Relaxed structures from a DFT study of these cases:
- an O vacancy with added H near the interface of HfO2 on Si(001)
- an O vacancy near the interface of HfO2 on Si(001)

They can include metastable forms and reference structures, such as a clean host or a free molecule. Learned potentials proposed many of the starting structures, and made any amorphous part.

A periodic cell (H5Hf39O89Si104, charge -1), relaxed in r2SCAN:
237
Lattice="10.8885 0 0 0 10.8885 0 -0.3885 -0.5417 31.6355" pbc="T T T"
O 1.328 9.335 0.156
O 1.188 4.138 0.279
Si 7.644 8.382 0.383
Si 0.162 10.469 0.392
Si 5.374 10.718 0.427
Si 2.404 3.065 0.539
Si 10.866 5.183 0.646
Si 7.447 3.172 0.733
Si 5.831 4.967 0.718
Si 2.397 8.21 0.68
Si 1.234 1.304 1.671
Si 9.331 9.471 1.694
Si 6.542 1.334 1.85
Si 9.302 4.019 1.922
Si 3.976 4.097 1.923
Si 6.696 6.79 1.89
Si 3.933 9.498 1.865
Si 1.142 6.739 1.963
Si 8.016 -0.028 3.112
Si 10.723 2.593 3.139
Si 2.55 0.004 3.167
Si 5.279 8.118 3.22
Si 10.63 8.143 3.199
Si 5.216 2.652 3.284
Si 2.585 5.432 3.268
Si 8.048 5.463 3.292
Si 9.355 1.296 4.541
Si 1.186 4.005 4.525
Si 1.157 9.514 4.517
Si 6.662 9.506 4.523
Si 3.87 1.304 4.622
Si 6.625 4.057 4.574
Si 3.91 6.798 4.618
Si 9.38 6.795 4.651
Si 5.285 -0.054 5.916
Si 10.698 -0.046 5.922
Si 2.516 2.681 5.947
Si 8 2.679 5.905
Si 10.752 5.387 5.925
Si 2.515 8.157 5.919
Si 7.981 8.157 5.941
Si 5.264 5.409 5.951
Si 1.156 1.32 7.293
Si 6.632 1.32 7.285
Si 3.891 4.042 7.303
Si 9.361 4.041 7.268
Si 1.197 6.761 7.303
Si 6.628 6.787 7.292
Si 3.904 9.489 7.274
Si 9.345 9.494 7.309
Si 2.543 -0.037 8.623
Si 8.005 5.417 8.616
Si 5.245 8.123 8.648
Si 7.981 -0.038 8.67
Si 5.261 2.676 8.651
Si 10.699 2.689 8.652
Si 2.547 5.401 8.681
Si 10.701 8.118 8.655
Si 3.876 1.313 10.009
Si 9.344 1.338 10.016
Si 1.169 4.032 10.038
Si 6.639 4.071 9.969
Si 9.348 6.749 10.022
Si 3.923 6.754 10.034
Si 1.2 9.485 9.986
Si 6.593 9.485 10.021
Si 10.745 -0.021 11.334
Si 7.981 2.733 11.342
Si 5.22 -0.04 11.382
Si 2.527 2.66 11.4
Si 5.29 5.378 11.383
Si 10.713 5.403 11.406
Si 2.543 8.118 11.358
Si 7.936 8.08 11.36
Si 9.343 9.486 12.589
Si 6.551 1.427 12.657
Si 3.921 4.014 12.737
Si 1.238 6.744 12.747
Si 1.173 1.305 12.796
Si 9.335 4.048 12.767
Si 6.612 6.719 12.803
Si 3.866 9.461 12.757
Si 7.981 0.046 13.816
Si 10.68 8.137 13.962
Si -0.161 2.733 14.142
Si 2.632 5.367 14.132
Si 5.206 8.082 14.126
Si 2.535 -0.077 14.167
Si 5.21 2.672 14.184
Si 7.982 5.356 14.198
Si 6.665 9.594 15.143
Si 9.24 1.323 15.307
Si 9.458 6.75 15.407
Si 1.108 9.41 15.435
Si 1.299 4.006 15.534
Si 3.867 1.265 15.595
Si 6.571 4.027 15.608
Si 3.933 6.719 15.631
Si 8.109 8.349 16.423
Si 10.333 -0.275 16.577
Si 1.979 7.595 16.643
Si 5.519 -0.017 16.741
Si 0.343 5.825 16.691
Si 7.662 2.293 16.778
Si 2.188 2.269 16.916
Si 5.197 5.275 17.119
O 9.166 9.479 17.188
O 6.601 1.116 17.305
O 6.962 7.674 17.317
H 4.16 4.272 17.519
H 8.355 2.831 17.974
O 5.008 9.893 17.976
O 10.515 0.383 18.072
H 2.15 8.009 18.056
O -0.018 5.43 18.217
O 2.686 2.654 18.5
O 5.806 5.803 18.571
Hf 5.992 7.997 19.051
Hf 1.073 1.454 19.296
Hf 9.232 10.23 19.327
O 7.732 8.955 19.417
O 1.712 10.359 19.498
O 3.917 7.886 19.589
Hf 3.692 9.997 19.705
O 10.62 2.842 19.756
O 8.083 0.901 19.871
O 8.594 6.155 19.862
O 4.338 1.042 20.008
O 5.965 3.02 20.006
Hf 10.131 4.858 19.954
Hf 3.925 3.171 20.212
O 10.14 8.738 20.309
Hf 6.837 4.958 20.441
O 2.502 4.617 20.532
O 8.519 3.765 20.614
O 5.508 9.72 20.632
O 10.517 0.391 20.761
Hf 6.259 0.902 20.778
O 6.532 7.135 20.781
O 2.099 2.005 21.053
O 4.836 5.069 21.072
Hf 3.338 6.622 21.147
Hf 8.403 7.847 21.175
Hf 9.247 2.008 21.342
O 0.341 5.283 21.546
Hf 0.859 9.62 21.458
O 1.528 7.662 21.581
O 2.94 10.075 21.63
O 7.65 9.905 21.887
O 7.338 1.954 22.169
O 4.072 2.878 22.277
Hf 1.663 3.814 22.278
O 4.423 7.683 22.344
O 9.152 6.357 22.434
O 6.926 4.94 22.498
O -0.221 2.834 22.557
O 5.268 0.474 22.656
Hf 3.216 0.894 22.707
Hf 5.717 9.109 22.741
O 10.195 8.746 22.853
O 3.057 5.442 22.955
Hf 0.178 6.783 22.994
Hf 5.037 4.525 23.223
O 1.067 -0.25 23.273
O 7.431 7.974 23.262
O 9.23 0.777 23.401
O 2.046 2.257 23.677
Hf 8.636 9.764 23.716
Hf 7.846 6.018 24.015
Hf 0.217 1.486 24.082
Hf 6.806 1.5 24.073
O 0.876 5.053 24.063
O 6.051 3.27 24.416
O 1.655 7.734 24.355
O 6.689 10.368 24.449
O 3.313 -0.242 24.476
O 5.734 6.003 24.516
O 9.953 6.671 24.847
O 4.982 8.598 24.754
Hf 2.635 5.994 24.948
O 3.683 4.235 25.104
O 8.565 4.434 25.213
Hf 1.675 9.595 25.242
O 0.26 2.869 25.54
O 5.134 1.357 25.573
O 8.88 9.623 25.71
O 0.738 0.411 25.799
O 8.013 1.519 25.763
Hf 10.53 4.814 25.764
O 7.662 7.044 25.855
Hf 4.806 10.291 25.868
Hf 5.684 7.265 26.095
Hf 4.385 2.991 26.422
O 3.672 6.836 26.498
O 1.425 5.653 26.551
Hf 9.423 7.778 26.568
O 0.363 8.719 26.736
Hf 7.798 3.297 26.822
O 3.075 9.498 26.772
O 5.939 4.196 26.904
O 6.245 9.214 27.052
Hf 8.019 -0.124 27.299
Hf 0.483 1.834 27.356
O 2.511 2.699 27.352
O 9.774 3.383 27.355
O 9.909 5.999 27.514
O 4.508 0.346 27.927
O 9.83 0.499 27.866
O 7.101 1.713 28.008
Hf 2.332 6.666 28.115
O 6.122 6.743 28.117
O 8.905 8.901 28.219
O 1.446 0.226 28.552
O 7.834 4.336 28.738
O 3.677 5.298 28.692
Hf -0.057 9.725 28.679
O 4.737 2.962 28.777
Hf 3.138 9.937 28.776
Hf 5.866 4.899 28.879
Hf 10.084 4.626 29.014
O 1.663 8.466 28.997
O 0.531 2.98 29.094
O 6.955 -0.428 29.192
Hf 2.506 3.628 29.161
O 1.201 5.371 29.191
Hf 6.392 8.494 29.17
Hf 5.648 1.176 29.273
O 4.415 8.484 29.263
O 7.5 7.361 30.494
O 10.215 10.235 30.513
O 4.457 -0.001 30.66
O 2.776 2.429 30.742
O 5.371 4.865 30.8
H 7.272 2.288 30.891
O 9.768 5.113 30.915
H 2.658 6.986 31.163
O 6.107 9.029 31.592

A periodic cell (H5Hf39O89Si104, charge -1), relaxed in r2SCAN:
237
Lattice="10.8885 0 0 0 10.8885 0 -0.3885 -0.5417 31.6355" pbc="T T T"
O 1.311 9.318 0.153
O 1.175 4.124 0.276
Si 7.632 8.372 0.376
Si 0.153 10.461 0.388
Si 5.36 10.709 0.415
Si 2.396 3.056 0.534
Si 10.856 5.172 0.644
Si 7.435 3.161 0.731
Si 5.822 4.959 0.711
Si 2.384 8.198 0.678
Si 1.226 1.292 1.67
Si 9.319 9.461 1.687
Si 6.528 1.321 1.843
Si 9.291 4.008 1.92
Si 3.966 4.088 1.918
Si 6.685 6.779 1.887
Si 3.921 9.487 1.86
Si 1.131 6.726 1.962
Si 8.001 -0.042 3.107
Si 10.711 2.578 3.137
Si 2.538 -0.01 3.167
Si 5.265 8.104 3.218
Si 10.616 8.129 3.194
Si 5.203 2.638 3.279
Si 2.572 5.417 3.266
Si 8.034 5.449 3.291
Si 9.34 1.279 4.538
Si 1.174 3.989 4.524
Si 1.143 9.498 4.516
Si 6.649 9.491 4.521
Si 3.859 1.29 4.621
Si 6.61 4.04 4.573
Si 3.895 6.781 4.618
Si 9.368 6.781 4.648
Si 5.271 -0.071 5.915
Si 10.681 -0.066 5.921
Si 2.503 2.664 5.947
Si 7.984 2.659 5.905
Si 10.738 5.37 5.924
Si 2.498 8.139 5.919
Si 7.967 8.14 5.941
Si 5.246 5.387 5.953
Si 1.142 1.301 7.288
Si 6.619 1.298 7.289
Si 3.874 4.02 7.313
Si 9.346 4.022 7.266
Si 1.181 6.742 7.306
Si 6.612 6.767 7.286
Si 3.89 9.47 7.272
Si 9.331 9.474 7.315
Si 2.527 -0.056 8.618
Si 10.686 2.669 8.647
Si 7.986 5.396 8.612
Si 5.231 8.101 8.644
Si 7.964 -0.061 8.678
Si 5.246 2.649 8.659
Si 2.527 5.382 8.69
Si 10.684 8.094 8.663
Si 3.859 1.28 10.016
Si 9.334 1.321 10.015
Si 1.144 4.009 10.044
Si 6.623 4.053 9.971
Si 3.912 6.734 10.037
Si 9.322 6.721 10.026
Si 1.192 9.465 9.986
Si 6.574 9.453 10.027
Si 10.733 -0.044 11.332
Si 7.978 2.722 11.339
Si 5.196 -0.085 11.393
Si 2.513 2.64 11.398
Si 5.274 5.356 11.39
Si 10.675 5.372 11.416
Si 7.906 8.042 11.374
Si 2.54 8.106 11.361
Si 6.541 1.404 12.624
Si 9.325 9.458 12.577
Si 3.903 3.991 12.74
Si 1.215 6.73 12.721
Si 1.163 1.283 12.792
Si 9.295 4.033 12.806
Si 6.586 6.68 12.837
Si 3.862 9.412 12.803
Si 7.954 0.014 13.787
Si 10.66 8.108 13.947
Si 10.713 2.702 14.14
Si 2.599 5.364 14.107
Si 2.53 -0.084 14.174
Si 5.227 2.645 14.157
Si 5.176 8.004 14.2
Si 7.915 5.311 14.269
Si 6.661 9.559 15.132
Si 9.201 1.3 15.275
Si 9.444 6.725 15.402
Si 1.105 9.381 15.407
Si 1.279 4.006 15.504
Si 3.898 1.252 15.573
Si 6.453 3.984 15.707
Si 3.879 6.59 15.718
Si 8.147 8.363 16.405
Si 10.352 -0.266 16.521
Si 5.536 -0.043 16.73
Si 0.327 5.817 16.679
Si 1.955 7.581 16.651
Si 7.647 2.267 16.774
Si 3.062 3.095 16.802
O 9.208 9.509 17.178
O 6.624 1.064 17.33
Si 4.918 5.006 17.325
O 7.015 7.703 17.315
O 10.646 0.465 17.974
H 8.385 2.792 17.951
O 5.012 9.862 17.956
H 2.095 8.005 18.066
O -0.006 5.411 18.21
O 2.574 2.581 18.361
O 5.891 5.767 18.526
H 4.043 4.553 18.581
Hf 6.017 7.98 19.011
Hf 9.272 10.26 19.268
Hf 1.102 1.481 19.374
O 7.756 9.005 19.404
O 1.737 10.374 19.487
O 3.943 7.884 19.568
Hf 3.722 10.004 19.691
O 10.633 2.864 19.751
O 8.117 0.911 19.859
O 4.348 1.069 19.941
O 8.631 6.195 19.857
O 5.983 3.029 20.017
Hf 10.148 4.886 19.959
Hf 3.936 3.203 20.177
O 10.159 8.786 20.278
Hf 6.846 4.99 20.4
O 8.531 3.792 20.593
O 2.484 4.606 20.555
O 5.52 9.752 20.626
O 10.55 0.426 20.724
Hf 6.272 0.93 20.749
O 6.558 7.16 20.757
O 2.11 2.002 21.048
O 4.847 5.093 21.062
Hf 3.361 6.635 21.132
Hf 8.422 7.885 21.156
Hf 9.255 2.035 21.328
Hf 0.883 9.631 21.447
O 0.352 5.307 21.559
O 1.541 7.684 21.569
O 2.962 10.103 21.62
O 7.65 9.929 21.889
O 7.354 1.972 22.15
O 4.063 2.912 22.264
Hf 1.687 3.846 22.306
O 4.438 7.707 22.321
O 9.164 6.389 22.426
O -0.204 2.846 22.544
O 6.937 4.971 22.479
O 5.282 0.512 22.635
Hf 3.234 0.91 22.714
Hf 5.728 9.137 22.729
O 10.201 8.768 22.826
O 3.076 5.473 22.954
Hf 0.189 6.804 22.991
Hf 5.056 4.544 23.204
O 1.078 -0.234 23.259
O 7.437 7.995 23.252
O 9.239 0.792 23.388
O 2.056 2.266 23.677
Hf 8.643 9.778 23.707
Hf 7.854 6.036 23.997
Hf 0.223 1.499 24.073
Hf 6.82 1.518 24.054
O 0.895 5.069 24.062
O 1.667 7.752 24.349
O 6.073 3.288 24.392
O 6.688 10.387 24.44
O 3.327 -0.228 24.467
O 5.741 6.019 24.507
O 4.988 8.612 24.746
O 9.969 6.688 24.84
Hf 2.654 6.013 24.949
O 3.691 4.247 25.1
O 8.575 4.453 25.206
Hf 1.686 9.609 25.24
O 0.266 2.884 25.531
O 5.138 1.379 25.559
O 8.883 9.637 25.702
O 0.747 0.426 25.789
O 8.02 1.532 25.753
Hf 10.54 4.83 25.76
O 7.673 7.062 25.842
Hf 4.821 10.308 25.86
Hf 5.696 7.281 26.084
Hf 4.384 3.002 26.421
O 1.437 5.674 26.549
O 3.685 6.853 26.499
Hf 9.431 7.792 26.561
O 0.369 8.739 26.727
Hf 7.805 3.308 26.809
O 3.084 9.516 26.763
O 5.944 4.2 26.898
O 6.254 9.226 27.044
Hf 8.026 -0.115 27.295
Hf 0.487 1.847 27.348
O 2.512 2.711 27.349
O 9.781 3.397 27.346
O 9.916 6.013 27.508
O 4.518 0.357 27.918
O 9.837 0.512 27.86
O 7.109 1.721 28.002
Hf 2.347 6.678 28.117
O 6.134 6.75 28.106
O 8.914 8.914 28.212
O 1.453 0.238 28.544
O 7.841 4.343 28.728
O 3.686 5.303 28.687
Hf -0.049 9.737 28.674
O 4.742 2.967 28.774
Hf 3.145 9.95 28.77
Hf 5.875 4.906 28.872
Hf 10.089 4.637 29.008
O 1.668 8.48 28.991
O 0.534 2.991 29.088
O 6.959 -0.423 29.189
Hf 2.509 3.636 29.16
O 1.21 5.381 29.188
O 4.41 8.477 29.239
Hf 6.39 8.498 29.163
Hf 5.657 1.183 29.268
O 7.492 7.356 30.485
O 10.219 10.24 30.508
O 4.448 -0.011 30.643
O 2.771 2.43 30.738
O 5.373 4.861 30.794
H 7.261 2.28 30.887
O 9.765 5.109 30.911
H 2.647 6.976 31.159
O 6.093 9.019 31.579

A periodic cell (H5Hf39O89Si104, net moment 1 μB), relaxed in r2SCAN:
237
Lattice="10.8885 0 0 0 10.8885 0 -0.3885 -0.5417 31.6355" pbc="T T T"
O 1.316 9.331 0.154
O 1.187 4.135 0.268
Si 7.636 8.371 0.377
Si 0.155 10.471 0.397
Si 5.356 10.701 0.418
Si 2.403 3.062 0.533
Si 10.866 5.178 0.647
Si 7.438 3.167 0.725
Si 5.823 4.963 0.717
Si 2.384 8.205 0.676
Si 1.233 1.302 1.669
Si 9.32 9.467 1.687
Si 6.53 1.325 1.832
Si 9.297 4.012 1.913
Si 3.969 4.094 1.921
Si 6.691 6.783 1.888
Si 3.922 9.488 1.864
Si 1.136 6.734 1.963
Si 8.006 -0.032 3.101
Si 10.719 2.589 3.132
Si 2.546 0 3.163
Si 5.274 8.112 3.216
Si 10.621 8.139 3.192
Si 5.211 2.644 3.274
Si 2.58 5.428 3.266
Si 8.045 5.456 3.284
Si 9.348 1.291 4.53
Si 1.181 4 4.519
Si 1.151 9.509 4.509
Si 6.657 9.502 4.516
Si 3.867 1.299 4.616
Si 6.621 4.05 4.563
Si 3.905 6.792 4.614
Si 9.375 6.789 4.644
Si 5.281 -0.058 5.909
Si 10.691 -0.051 5.912
Si 2.512 2.676 5.938
Si 7.996 2.674 5.896
Si 5.261 5.402 5.942
Si 10.748 5.383 5.918
Si 2.51 8.154 5.911
Si 7.977 8.153 5.932
Si 1.151 1.315 7.282
Si 6.63 1.316 7.277
Si 3.887 4.036 7.293
Si 9.357 4.037 7.259
Si 1.193 6.758 7.295
Si 6.624 6.782 7.281
Si 3.9 9.485 7.265
Si 9.341 9.49 7.3
Si 2.539 -0.04 8.611
Si 5.258 2.672 8.64
Si 10.697 2.686 8.64
Si 8.002 5.414 8.605
Si 5.244 8.119 8.636
Si 10.698 8.114 8.645
Si 7.979 -0.042 8.66
Si 2.545 5.397 8.67
Si 3.873 1.308 9.996
Si 9.344 1.335 10.004
Si 1.166 4.029 10.025
Si 6.635 4.069 9.957
Si 3.922 6.749 10.022
Si 9.344 6.746 10.011
Si 1.198 9.482 9.975
Si 6.592 9.479 10.009
Si 10.742 -0.025 11.323
Si 7.982 2.734 11.325
Si 2.545 8.115 11.343
Si 5.218 -0.046 11.366
Si 2.526 2.658 11.385
Si 5.29 5.379 11.374
Si 10.708 5.399 11.393
Si 7.933 8.076 11.351
Si 6.556 1.421 12.633
Si 9.341 9.482 12.579
Si 3.919 4.012 12.722
Si 1.233 6.746 12.729
Si 3.873 9.45 12.744
Si 1.174 1.305 12.779
Si 9.325 4.052 12.755
Si 6.612 6.717 12.799
Si 7.977 0.04 13.801
Si 10.679 8.134 13.952
Si 2.531 -0.088 14.14
Si 10.711 2.721 14.118
Si 2.641 5.382 14.111
Si 5.208 8.078 14.127
Si 5.234 2.685 14.156
Si 7.981 5.358 14.199
Si 6.675 9.588 15.141
Si 9.227 1.32 15.294
Si 9.457 6.758 15.408
Si 1.115 9.405 15.42
Si 3.927 1.222 15.535
Si 1.241 4.061 15.485
Si 6.574 4.025 15.613
Si 3.929 6.718 15.634
Si 8.122 8.359 16.429
Si 10.348 -0.264 16.551
Si 0.33 5.854 16.714
Si 1.984 7.604 16.65
Si 5.547 -0.032 16.75
Si 7.667 2.292 16.782
Si 2.37 2.44 16.756
Si 5.197 5.276 17.124
O 9.189 9.503 17.19
O 6.611 1.112 17.316
O 6.986 7.684 17.335
H 4.158 4.259 17.534
O 10.597 0.436 18.024
H 8.37 2.827 17.974
O 5.012 9.889 17.978
H 2.16 8.028 18.059
O -0.011 5.422 18.231
O 2.545 2.51 18.409
O 5.8 5.811 18.57
Hf 5.999 8.009 19.059
Hf 9.255 10.245 19.299
Hf 1.038 1.435 19.438
O 7.742 8.994 19.419
O 1.705 10.338 19.518
O 3.921 7.887 19.588
Hf 3.692 9.995 19.715
O 10.604 2.856 19.771
O 8.106 0.905 19.881
O 8.599 6.172 19.859
O 4.357 1.048 19.98
O 5.978 3.037 20.004
Hf 10.128 4.875 19.978
Hf 3.956 3.159 20.245
O 10.143 8.765 20.3
O 2.506 4.574 20.511
Hf 6.842 4.97 20.452
O 5.506 9.713 20.633
O 8.521 3.785 20.65
O 10.527 0.409 20.765
Hf 6.274 0.864 20.789
O 6.543 7.148 20.781
O 2.098 1.978 21.075
O 4.835 5.069 21.073
Hf 3.345 6.62 21.148
Hf 8.411 7.868 21.18
Hf 9.226 2.02 21.375
Hf 0.87 9.603 21.478
O 0.365 5.296 21.551
O 1.533 7.664 21.583
O 2.955 10.073 21.638
O 7.628 9.931 21.897
O 7.321 1.95 22.178
O 4.071 2.876 22.268
Hf 1.673 3.826 22.299
O 4.427 7.674 22.343
O 9.158 6.364 22.424
O 6.925 4.951 22.504
O -0.212 2.842 22.558
O 5.26 0.462 22.66
Hf 3.212 0.871 22.752
O 10.193 8.755 22.843
Hf 5.715 9.108 22.765
O 3.053 5.443 22.949
Hf 0.18 6.785 23.007
Hf 5.04 4.541 23.237
O 1.084 -0.232 23.266
O 7.443 7.986 23.257
O 9.239 0.786 23.391
O 2.052 2.268 23.686
Hf 8.634 9.776 23.726
Hf 7.858 6.025 24.022
Hf 0.221 1.495 24.092
Hf 6.797 1.501 24.093
O 0.879 5.056 24.067
O 6.027 3.268 24.415
O 1.654 7.744 24.353
O 3.314 -0.243 24.498
O 5.747 6.012 24.518
O 6.694 10.369 24.455
O 9.955 6.675 24.846
O 4.984 8.604 24.761
Hf 2.637 6.006 24.96
O 3.687 4.252 25.104
O 8.567 4.439 25.218
Hf 1.672 9.59 25.276
O 0.268 2.877 25.545
O 5.135 1.354 25.586
O 8.889 9.632 25.712
O 0.737 0.414 25.799
O 8.015 1.527 25.763
Hf 10.535 4.82 25.775
O 7.67 7.059 25.849
Hf 4.802 10.29 25.898
Hf 5.693 7.27 26.106
Hf 4.394 3.003 26.424
O 3.679 6.848 26.497
O 1.43 5.674 26.557
Hf 9.427 7.785 26.579
O 0.368 8.721 26.741
Hf 7.811 3.3 26.841
O 3.071 9.503 26.79
O 5.953 4.2 26.903
O 6.245 9.21 27.058
Hf 8.026 -0.124 27.313
Hf 0.492 1.84 27.365
O 2.521 2.707 27.351
O 9.788 3.394 27.359
O 9.91 6.005 27.517
O 4.512 0.338 27.94
O 9.834 0.51 27.871
O 7.106 1.709 28.013
Hf 2.356 6.685 28.131
O 6.137 6.742 28.117
O 8.913 8.912 28.221
O 1.449 0.235 28.555
O 7.843 4.331 28.745
O 3.693 5.298 28.683
Hf -0.054 9.735 28.696
O 4.748 2.96 28.771
Hf 3.139 9.946 28.813
Hf 5.877 4.899 28.886
Hf 10.103 4.636 29.023
O 1.657 8.48 29.01
O 0.543 2.989 29.096
O 6.951 -0.434 29.198
Hf 2.519 3.634 29.163
O 1.217 5.382 29.191
O 4.387 8.443 29.234
Hf 6.372 8.489 29.183
Hf 5.654 1.176 29.282
O 7.492 7.35 30.486
O 10.212 10.249 30.519
O 4.428 -0.037 30.638
O 2.784 2.428 30.739
O 5.363 4.864 30.799
H 7.257 2.289 30.878
O 9.773 5.123 30.916
H 2.647 6.984 31.156
O 6.086 9.01 31.57

A periodic cell (H5Hf39O89Si104, charge +1), relaxed in r2SCAN:
237
Lattice="10.8885 0 0 0 10.8885 0 -0.3885 -0.5417 31.6355" pbc="T T T"
O 1.314 9.339 0.157
O 1.19 4.141 0.264
Si 7.634 8.369 0.381
Si 0.152 10.475 0.406
Si 5.35 10.696 0.421
Si 2.402 3.064 0.536
Si 10.867 5.18 0.649
Si 7.436 3.168 0.726
Si 5.821 4.964 0.723
Si 2.38 8.209 0.678
Si 1.231 1.307 1.674
Si 9.316 9.469 1.689
Si 6.527 1.325 1.829
Si 9.298 4.013 1.913
Si 3.966 4.097 1.923
Si 6.689 6.785 1.891
Si 3.918 9.488 1.869
Si 1.134 6.737 1.965
Si 8.002 -0.03 3.101
Si 10.718 2.593 3.135
Si 2.545 0.005 3.166
Si 5.273 8.114 3.219
Si 10.619 8.141 3.193
Si 5.209 2.646 3.272
Si 2.579 5.432 3.266
Si 8.046 5.459 3.284
Si 9.345 1.293 4.529
Si 1.181 4.005 4.52
Si 1.148 9.513 4.508
Si 6.655 9.506 4.517
Si 3.866 1.305 4.617
Si 6.62 4.052 4.561
Si 3.904 6.796 4.614
Si 9.374 6.793 4.645
Si 5.281 -0.052 5.908
Si 10.689 -0.048 5.91
Si 2.514 2.683 5.941
Si 7.996 2.678 5.893
Si 5.261 5.405 5.938
Si 10.749 5.388 5.918
Si 2.509 8.159 5.907
Si 7.977 8.157 5.933
Si 1.15 1.32 7.276
Si 6.63 1.321 7.274
Si 3.89 4.046 7.296
Si 9.357 4.041 7.254
Si 1.193 6.765 7.292
Si 6.622 6.785 7.277
Si 3.898 9.491 7.261
Si 9.341 9.494 7.3
Si 2.537 -0.034 8.605
Si 5.264 2.679 8.639
Si 10.698 2.69 8.633
Si 8.002 5.417 8.599
Si 5.242 8.126 8.629
Si 10.7 8.12 8.645
Si 7.979 -0.035 8.658
Si 2.547 5.41 8.669
Si 3.872 1.316 9.986
Si 9.348 1.341 10
Si 1.167 4.035 10.014
Si 6.644 4.072 9.959
Si 9.341 6.748 10.004
Si 3.921 6.768 10.022
Si 1.197 9.492 9.974
Si 6.589 9.483 10.002
Si 10.74 -0.02 11.324
Si 7.998 2.738 11.33
Si 7.936 8.085 11.341
Si 5.214 -0.038 11.355
Si 2.526 2.665 11.373
Si 5.294 5.391 11.36
Si 10.709 5.402 11.381
Si 2.546 8.139 11.35
Si 6.57 1.41 12.618
Si 9.339 9.486 12.581
Si 3.921 4.022 12.698
Si 1.218 6.763 12.711
Si 1.175 1.315 12.774
Si 9.351 4.051 12.763
Si 6.614 6.726 12.783
Si 3.867 9.487 12.756
Si 7.972 0.03 13.813
Si 10.67 8.138 13.954
Si -0.16 2.71 14.142
Si 5.244 2.684 14.111
Si 2.624 5.392 14.067
Si 5.219 8.105 14.102
Si 2.52 -0.048 14.166
Si 8.002 5.377 14.175
Si 6.67 9.586 15.17
Si 9.222 1.311 15.302
Si 9.451 6.764 15.421
Si 1.104 9.411 15.42
Si 3.948 1.269 15.539
Si 1.255 4.091 15.484
Si 6.619 3.992 15.556
Si 3.88 6.766 15.565
Si 8.087 8.323 16.464
Si 10.322 10.598 16.555
Si 0.324 5.864 16.726
Si 1.969 7.62 16.662
Si 5.54 -0.017 16.759
Si 7.676 2.288 16.8
Si 2.842 2.918 16.803
Si 5.313 5.415 16.944
H 3.972 4.051 17.027
O 9.172 9.48 17.203
O 6.61 1.121 17.329
O 6.946 7.583 17.346
O 10.617 0.434 18.006
H 8.362 2.852 17.988
O 4.995 9.895 17.972
H 2.198 8.037 18.063
O -0.002 5.414 18.24
O 2.482 2.466 18.341
O 5.623 5.687 18.502
Hf 5.965 8.034 19.078
Hf 9.259 10.239 19.304
O 7.729 8.991 19.393
Hf 1.043 1.434 19.46
O 1.692 10.327 19.522
O 3.907 7.886 19.592
Hf 3.675 9.999 19.725
O 10.601 2.846 19.771
O 8.582 6.134 19.846
O 8.111 0.895 19.88
O 4.363 1.038 19.977
O 5.989 3.013 20.022
Hf 10.128 4.859 19.989
Hf 3.977 3.14 20.33
O 10.12 8.75 20.314
O 2.517 4.553 20.519
Hf 6.849 4.925 20.485
O 5.506 9.685 20.618
O 8.531 3.765 20.686
O 6.526 7.098 20.724
O 10.527 0.397 20.762
Hf 6.284 0.828 20.8
O 2.112 1.972 21.083
O 4.843 5.042 21.104
Hf 3.346 6.608 21.163
Hf 8.388 7.85 21.169
Hf 9.227 1.996 21.399
Hf 0.868 9.592 21.491
O 0.368 5.292 21.553
O 1.538 7.655 21.587
O 2.957 10.058 21.643
O 7.618 9.926 21.884
O 7.317 1.921 22.192
O 4.088 2.852 22.316
Hf 1.663 3.827 22.322
O 4.443 7.66 22.342
O 9.16 6.371 22.411
O 6.936 4.938 22.517
O -0.212 2.835 22.563
O 5.248 0.432 22.659
Hf 3.196 0.844 22.787
Hf 5.701 9.112 22.796
O 10.211 8.761 22.861
O 3.052 5.437 22.959
Hf 0.181 6.784 23.014
O 7.435 7.977 23.228
O 1.103 -0.216 23.254
Hf 5.046 4.543 23.274
O 9.255 0.768 23.379
O 2.047 2.269 23.697
Hf 8.633 9.768 23.727
Hf 7.87 6.026 24.032
Hf 0.219 1.49 24.108
Hf 6.785 1.494 24.113
O 0.876 5.051 24.07
O 6.038 3.269 24.439
O 1.654 7.74 24.357
O 3.311 -0.259 24.515
O 5.761 6.014 24.526
O 6.701 10.358 24.454
O 9.951 6.672 24.843
O 4.982 8.602 24.772
Hf 2.633 6.004 24.978
O 3.696 4.255 25.116
O 8.568 4.44 25.223
Hf 1.667 9.576 25.305
O 5.125 1.346 25.588
O 0.271 2.875 25.555
O 8.899 9.633 25.708
O 0.734 0.407 25.803
O 8.02 1.524 25.756
Hf 10.534 4.816 25.787
O 7.673 7.077 25.839
Hf 4.792 10.285 25.927
Hf 5.697 7.268 26.122
Hf 4.396 3 26.442
O 3.68 6.85 26.503
O 1.427 5.679 26.566
Hf 9.43 7.785 26.589
Hf 7.809 3.3 26.847
O 0.371 8.711 26.752
O 3.064 9.5 26.809
O 5.953 4.205 26.911
O 6.244 9.207 27.063
Hf 8.03 -0.128 27.317
Hf 0.493 1.838 27.379
O 2.522 2.708 27.36
O 9.786 3.393 27.363
O 9.903 6.002 27.518
O 9.832 0.511 27.877
O 4.508 0.335 27.952
O 7.096 1.701 28.002
Hf 2.364 6.692 28.148
O 6.147 6.742 28.122
O 8.913 8.914 28.222
O 1.446 0.235 28.562
O 7.843 4.324 28.749
O 3.696 5.298 28.687
Hf -0.057 9.737 28.715
O 4.752 2.958 28.773
Hf 3.137 9.949 28.845
Hf 5.88 4.9 28.896
Hf 10.102 4.637 29.031
O 1.652 8.485 29.026
O 0.543 2.992 29.101
O 6.95 -0.435 29.201
Hf 2.518 3.637 29.172
O 1.217 5.387 29.194
O 4.375 8.426 29.225
Hf 6.365 8.488 29.196
Hf 5.657 1.175 29.291
O 7.49 7.348 30.489
O 10.206 10.258 30.527
O 4.417 -0.052 30.634
O 2.786 2.425 30.741
O 5.359 4.865 30.804
H 7.251 2.292 30.876
O 9.771 5.126 30.919
H 2.644 6.99 31.158
O 6.079 9.005 31.565
